Relaxed structures from a DFT study of Cu substituting for Si at the (211) twin boundary in C11b WSi2

They can include metastable forms and reference structures, such as a clean host or a free molecule. Learned potentials proposed many of the starting structures, and made any amorphous part.

A slab (CuSi107W54), relaxed in r2SCAN with the first 27 atoms held:
162
Lattice="9.3358 3.9674 0 -2.8725 7.9348 0 0 0 38.05" pbc="T T F"
Si 0.029 4.459 16.328
Si 7.211 4.459 16.328
Si 2.183 8.426 16.328
W 5.057 3.091 16.752
W 0.03 7.058 16.752
W 7.212 7.058 16.752
Si 2.868 1.698 17.099
Si 5.023 5.665 17.099
Si 7.177 9.633 17.099
W 0.805 2.892 18.322
Si 3.208 4.113 18.301
Si 0.98 5.388 18.327
Si 8.161 5.387 18.327
W 2.959 6.859 18.322
Si -1.819 8.081 18.301
Si 5.363 8.081 18.301
Si 3.134 9.355 18.327
W 5.113 10.826 18.322
Si 2.838 1.694 19.545
Si 4.993 5.662 19.545
Si 7.147 9.629 19.545
W 5.024 3.082 19.888
W -0.003 7.05 19.888
W 7.179 7.05 19.888
Si 0.002 4.45 20.311
Si 7.183 4.449 20.311
Si 2.156 8.417 20.311
Si 1.235 6.331 6.494
Si 8.417 6.331 6.494
Si 3.39 10.298 6.494
W -0.725 4.818 7.056
W 6.456 4.818 7.056
W 1.43 8.785 7.056
Si 4.274 3.493 7.412
Si -0.753 7.46 7.412
Si 6.428 7.46 7.412
Si 2.178 2.004 7.845
Si 4.333 5.971 7.845
Si 6.487 9.939 7.845
W 0.004 0.658 8.36
W 2.159 4.626 8.36
W 4.313 8.593 8.36
Si 0.028 3.201 8.729
Si 7.209 3.201 8.729
Si 2.183 7.168 8.729
Si 0.005 5.774 9.273
Si 7.186 5.774 9.273
Si 2.159 9.742 9.273
W 5.041 4.363 9.783
W 0.014 8.33 9.783
W 7.196 8.33 9.783
Si 2.884 2.959 10.197
Si -2.143 6.926 10.197
Si 5.039 6.926 10.197
Si 0.731 1.536 10.644
Si 2.886 5.503 10.644
Si 5.04 9.471 10.644
W 0.737 4.105 11.154
W 7.919 4.105 11.154
W 2.892 8.073 11.154
Si 5.769 2.703 11.621
Si 0.742 6.671 11.621
Si 7.923 6.671 11.621
Si -1.421 5.252 12.089
Si 5.761 5.252 12.089
Si 0.734 9.22 12.089
W 3.608 3.848 12.566
W -1.418 7.815 12.566
W 5.763 7.815 12.566
Si 1.462 2.449 13.046
Si 3.617 6.417 13.046
Si 5.771 10.384 13.046
Si 1.448 4.994 13.47
Si 8.629 4.994 13.47
Si 3.602 8.962 13.47
W -0.699 3.581 13.98
W 6.483 3.581 13.981
W 1.456 7.548 13.981
Si 4.333 2.185 14.457
Si -0.694 6.153 14.457
Si 6.487 6.153 14.457
Si 4.301 4.722 14.888
Si -0.726 8.69 14.888
Si 6.455 8.69 14.888
W 2.158 3.325 15.371
W 4.312 7.293 15.371
W 6.467 11.26 15.371
Si 0.05 1.916 15.87
Si 2.204 5.883 15.87
Si 4.358 9.851 15.87
Si 0.023 1.909 20.77
Si 2.178 5.877 20.77
Si 4.331 9.844 20.771
W 2.13 3.317 21.28
W 4.284 7.284 21.281
W 6.439 11.252 21.28
Si 4.271 4.713 21.751
Si -0.756 8.68 21.75
Si 6.425 8.68 21.751
Si 4.302 2.176 22.185
Si -0.724 6.143 22.184
Si 6.456 6.143 22.185
W -0.732 3.571 22.658
W 6.449 3.571 22.657
W 1.422 7.539 22.657
Si 1.415 4.989 23.169
Si 8.596 4.988 23.168
Si 3.57 8.956 23.17
Si 1.432 2.443 23.589
Si 3.585 6.41 23.591
Si 5.74 10.376 23.59
W 3.581 3.841 24.088
W -1.448 7.807 24.086
W 5.735 7.808 24.087
Si -1.452 5.239 24.56
Si 5.731 5.239 24.561
Si 0.704 9.207 24.558
Si 5.731 2.699 25.03
Si 0.705 6.666 25.03
Si 7.885 6.665 25.03
W 0.702 4.099 25.478
W 7.882 4.098 25.479
W 2.851 8.066 25.479
Si 0.706 1.535 25.961
Si 2.862 5.506 25.972
Si 5.009 9.468 25.97
Si 2.863 2.954 26.432
Si -2.167 6.917 26.434
Si 5.016 6.913 26.433
W 5.016 4.36 26.904
W -0.016 8.323 26.889
W 7.174 8.319 26.899
Si 7.155 5.749 27.409
Si -0.014 5.758 27.404
Si 2.139 9.719 27.407
Si -0.023 3.211 27.86
Si 7.154 3.197 27.867
Si 2.147 7.184 27.889
W 4.311 8.582 28.241
W -0.022 0.647 28.268
W 2.129 4.617 28.268
Si 2.132 2.064 28.781
Si 4.272 6.047 28.822
Si 6.422 9.989 28.779
Si 4.315 3.446 29.314
Si -0.729 7.413 29.309
Si 6.468 7.429 29.305
W -0.739 4.882 29.691
W 6.446 4.862 29.715
W 1.343 8.863 29.671
Si -0.725 2.255 30.216
Si 1.465 6.249 30.217
Si 3.579 10.095 30.227
Si 1.358 3.738 30.637
Si 8.569 3.732 30.629
Cu 3.415 7.712 30.797
W 1.392 1.1 30.995
W 3.545 5.031 31.008
W 5.756 9.044 31.014
Si 5.494 6.585 31.44
Si 3.376 2.6 31.527
Si -1.638 6.562 31.541

A slab (CuSi107W54), relaxed in r2SCAN with the first 27 atoms held:
162
Lattice="9.3358 3.9674 0 -2.8725 7.9348 0 0 0 38.05" pbc="T T F"
Si 0.029 4.459 16.328
Si 7.211 4.459 16.328
Si 2.183 8.426 16.328
W 5.057 3.091 16.752
W 0.03 7.058 16.752
W 7.212 7.058 16.752
Si 2.868 1.698 17.099
Si 5.023 5.665 17.099
Si 7.177 9.633 17.099
W 0.805 2.892 18.322
Si 3.208 4.113 18.301
Si 0.98 5.388 18.327
Si 8.161 5.387 18.327
W 2.959 6.859 18.322
Si -1.819 8.081 18.301
Si 5.363 8.081 18.301
Si 3.134 9.355 18.327
W 5.113 10.826 18.322
Si 2.838 1.694 19.545
Si 4.993 5.662 19.545
Si 7.147 9.629 19.545
W 5.024 3.082 19.888
W -0.003 7.05 19.888
W 7.179 7.05 19.888
Si 0.002 4.45 20.311
Si 7.183 4.449 20.311
Si 2.156 8.417 20.311
Si 1.235 6.333 6.494
Si 8.417 6.333 6.494
Si 3.39 10.3 6.494
W -0.725 4.819 7.057
W 6.457 4.819 7.057
W 1.43 8.787 7.057
Si 4.274 3.494 7.413
Si -0.753 7.462 7.413
Si 6.428 7.462 7.413
Si 2.178 2.005 7.845
Si 4.333 5.973 7.845
Si 6.487 9.94 7.845
W 0.004 0.66 8.36
W 2.159 4.627 8.36
W 4.313 8.595 8.36
Si 0.028 3.203 8.729
Si 7.21 3.203 8.729
Si 2.183 7.17 8.729
Si 0.005 5.776 9.273
Si 7.186 5.776 9.273
Si 2.159 9.743 9.273
W 5.041 4.364 9.784
W 0.014 8.332 9.784
W 7.196 8.332 9.784
Si 2.885 2.96 10.197
Si -2.142 6.928 10.197
Si 5.039 6.928 10.197
Si 0.731 1.537 10.644
Si 2.886 5.505 10.644
Si 5.04 9.472 10.644
W 0.737 4.106 11.154
W 7.919 4.106 11.154
W 2.892 8.074 11.154
Si 5.769 2.704 11.621
Si 0.742 6.672 11.621
Si 7.923 6.672 11.621
Si -1.42 5.253 12.089
Si 5.761 5.253 12.089
Si 0.734 9.22 12.089
W 3.609 3.849 12.566
W -1.418 7.816 12.566
W 5.763 7.816 12.566
Si 1.462 2.45 13.046
Si 3.617 6.418 13.046
Si 5.771 10.385 13.046
Si 1.448 4.995 13.471
Si 8.629 4.995 13.471
Si 3.602 8.962 13.471
W -0.699 3.582 13.981
W 6.483 3.582 13.981
W 1.456 7.549 13.981
Si 4.333 2.186 14.457
Si -0.694 6.153 14.457
Si 6.487 6.153 14.457
Si 4.301 4.723 14.888
Si -0.726 8.69 14.888
Si 6.455 8.69 14.888
W 2.158 3.326 15.371
W 4.313 7.293 15.371
W 6.467 11.26 15.371
Si 0.05 1.916 15.87
Si 2.204 5.884 15.871
Si 4.359 9.851 15.871
Si 0.023 1.909 20.77
Si 2.177 5.877 20.77
Si 4.332 9.844 20.771
W 2.13 3.317 21.279
W 4.285 7.284 21.28
W 6.439 11.252 21.28
Si 4.271 4.712 21.75
Si -0.755 8.68 21.752
Si 6.426 8.68 21.751
Si 4.303 2.175 22.184
Si -0.724 6.143 22.186
Si 6.458 6.143 22.184
W -0.732 3.571 22.656
W 6.45 3.571 22.656
W 1.423 7.538 22.657
Si 1.415 4.989 23.171
Si 8.597 4.989 23.169
Si 3.568 8.954 23.171
Si 1.432 2.443 23.591
Si 3.585 6.409 23.588
Si 5.741 10.377 23.59
W 3.581 3.839 24.085
W -1.448 7.808 24.087
W 5.735 7.808 24.086
Si -1.45 5.24 24.564
Si 5.731 5.24 24.557
Si 0.703 9.205 24.561
Si 5.732 2.696 25.024
Si 0.704 6.663 25.037
Si 7.887 6.667 25.029
W 0.696 4.099 25.477
W 7.883 4.097 25.479
W 2.857 8.064 25.483
Si 0.706 1.535 25.966
Si 2.861 5.503 25.959
Si 5.015 9.468 25.961
Si 2.858 2.95 26.44
Si -2.161 6.919 26.444
Si 5.012 6.916 26.433
W 5.026 4.354 26.89
W -0.014 8.321 26.889
W 7.165 8.32 26.896
Si -0.011 5.756 27.44
Si 7.168 5.755 27.396
Si 2.138 9.713 27.393
Si -0.015 3.214 27.871
Si 7.155 3.206 27.866
Si 2.103 7.158 27.918
W 2.156 4.591 28.242
W -0.029 0.647 28.273
W 4.298 8.571 28.276
Si 2.125 2.059 28.793
Si 4.252 6.024 28.762
Si 6.44 10.004 28.785
Si 4.32 3.426 29.274
Si 6.453 7.413 29.309
Si -0.641 7.392 29.381
W -0.805 4.856 29.698
W 6.413 4.875 29.7
W 1.404 8.882 29.675
Si -0.734 2.26 30.2
Si 3.582 10.165 30.222
Cu 1.401 6.263 30.412
Si 8.548 3.747 30.64
Si 1.419 3.856 30.622
Si 3.492 7.631 30.612
W 1.385 1.121 31.006
W 3.726 5.029 31.003
W 5.705 9.045 30.995
Si 3.373 2.609 31.528
Si -1.622 6.586 31.532
Si 5.571 6.607 31.554

A slab (CuSi107W54), relaxed in r2SCAN with the first 27 atoms held:
162
Lattice="9.3358 3.9674 0 -2.8725 7.9348 0 0 0 38.05" pbc="T T F"
Si 0.029 4.459 16.328
Si 7.211 4.459 16.328
Si 2.183 8.426 16.328
W 5.057 3.091 16.752
W 0.03 7.058 16.752
W 7.212 7.058 16.752
Si 2.868 1.698 17.099
Si 5.023 5.665 17.099
Si 7.177 9.633 17.099
W 0.805 2.892 18.322
Si 3.208 4.113 18.301
Si 0.98 5.388 18.327
Si 8.161 5.387 18.327
W 2.959 6.859 18.322
Si -1.819 8.081 18.301
Si 5.363 8.081 18.301
Si 3.134 9.355 18.327
W 5.113 10.826 18.322
Si 2.838 1.694 19.545
Si 4.993 5.662 19.545
Si 7.147 9.629 19.545
W 5.024 3.082 19.888
W -0.003 7.05 19.888
W 7.179 7.05 19.888
Si 0.002 4.45 20.311
Si 7.183 4.449 20.311
Si 2.156 8.417 20.311
Si 1.236 6.333 6.494
Si 8.417 6.333 6.494
Si 3.39 10.301 6.494
W -0.724 4.82 7.057
W 6.457 4.82 7.057
W 1.43 8.787 7.057
Si 4.274 3.495 7.413
Si -0.752 7.462 7.413
Si 6.429 7.462 7.413
Si 2.179 2.006 7.845
Si 4.333 5.973 7.845
Si 6.487 9.941 7.845
W 0.005 0.661 8.36
W 2.159 4.628 8.36
W 4.314 8.595 8.36
Si 0.029 3.203 8.729
Si 7.21 3.203 8.729
Si 2.183 7.171 8.729
Si 0.005 5.776 9.274
Si 7.187 5.777 9.274
Si 2.16 9.744 9.274
W 5.042 4.365 9.784
W 0.015 8.332 9.783
W 7.196 8.332 9.783
Si 2.885 2.961 10.198
Si -2.142 6.928 10.198
Si 5.039 6.928 10.198
Si 0.732 1.538 10.644
Si 2.886 5.505 10.644
Si 5.041 9.472 10.644
W 0.738 4.107 11.154
W 7.919 4.107 11.154
W 2.892 8.074 11.154
Si 5.769 2.705 11.621
Si 0.742 6.672 11.621
Si 7.924 6.672 11.621
Si -1.42 5.253 12.089
Si 5.761 5.253 12.089
Si 0.734 9.221 12.089
W 3.609 3.849 12.566
W -1.418 7.816 12.566
W 5.763 7.816 12.566
Si 1.462 2.45 13.047
Si 3.617 6.418 13.047
Si 5.771 10.385 13.047
Si 1.448 4.995 13.471
Si 8.63 4.995 13.471
Si 3.603 8.963 13.471
W -0.698 3.582 13.981
W 6.483 3.582 13.981
W 1.456 7.549 13.981
Si 4.333 2.186 14.457
Si -0.694 6.154 14.457
Si 6.487 6.154 14.457
Si 4.301 4.723 14.888
Si -0.726 8.69 14.888
Si 6.456 8.69 14.889
W 2.159 3.326 15.371
W 4.313 7.293 15.371
W 6.467 11.261 15.371
Si 0.05 1.917 15.871
Si 2.205 5.884 15.871
Si 4.359 9.851 15.871
Si 0.023 1.909 20.771
Si 2.178 5.876 20.771
Si 4.332 9.844 20.77
W 2.13 3.316 21.278
W 4.285 7.284 21.278
W 6.439 11.251 21.276
Si 4.271 4.711 21.756
Si -0.756 8.68 21.753
Si 6.426 8.68 21.75
Si 4.302 2.175 22.187
Si -0.724 6.143 22.187
Si 6.458 6.141 22.185
W -0.731 3.57 22.653
W 6.452 3.57 22.655
W 1.424 7.539 22.654
Si 1.417 4.986 23.168
Si 8.6 4.988 23.171
Si 3.57 8.956 23.167
Si 1.434 2.44 23.597
Si 3.586 6.409 23.589
Si 5.743 10.376 23.59
W 3.582 3.84 24.085
W -1.45 7.804 24.079
W 5.737 7.806 24.084
Si -1.45 5.237 24.559
Si 5.733 5.237 24.556
Si 0.701 9.211 24.564
Si 5.728 2.694 25.033
Si 0.706 6.661 25.025
Si 7.894 6.662 25.032
W 0.697 4.094 25.473
W 7.883 4.095 25.476
W 2.863 8.065 25.472
Si 0.724 1.531 25.995
Si 2.862 5.498 25.95
Si 5.017 9.466 25.961
Si -2.162 6.913 26.435
Si 5.013 6.916 26.429
Si 2.833 2.932 26.517
W 5.025 4.353 26.893
W 0.001 8.291 26.859
W 7.169 8.316 26.897
Si -0.028 5.755 27.405
Si 7.166 5.753 27.401
Si 2.102 9.71 27.42
Si 0.044 3.186 27.888
Si 7.146 3.195 27.857
Si 2.124 7.181 27.86
W 2.138 4.689 28.246
W -0.07 0.61 28.27
W 4.289 8.578 28.27
Cu 2.119 2.11 28.784
Si 4.275 6.031 28.769
Si 6.433 9.989 28.769
Si 4.247 3.429 29.265
Si 6.469 7.403 29.308
Si -0.723 7.486 29.298
W -0.757 4.875 29.696
W 6.411 4.862 29.697
W 1.446 8.812 29.753
Si -0.71 2.221 30.189
Si 1.421 6.199 30.224
Si 3.578 10.185 30.213
Si 1.398 3.692 30.521
Si 8.546 3.723 30.642
Si 3.542 7.696 30.642
W 3.584 5.051 30.98
W 5.724 9.021 30.986
W 1.387 1.04 31.054
Si 3.359 2.571 31.459
Si -1.632 6.542 31.527
Si 5.533 6.578 31.537
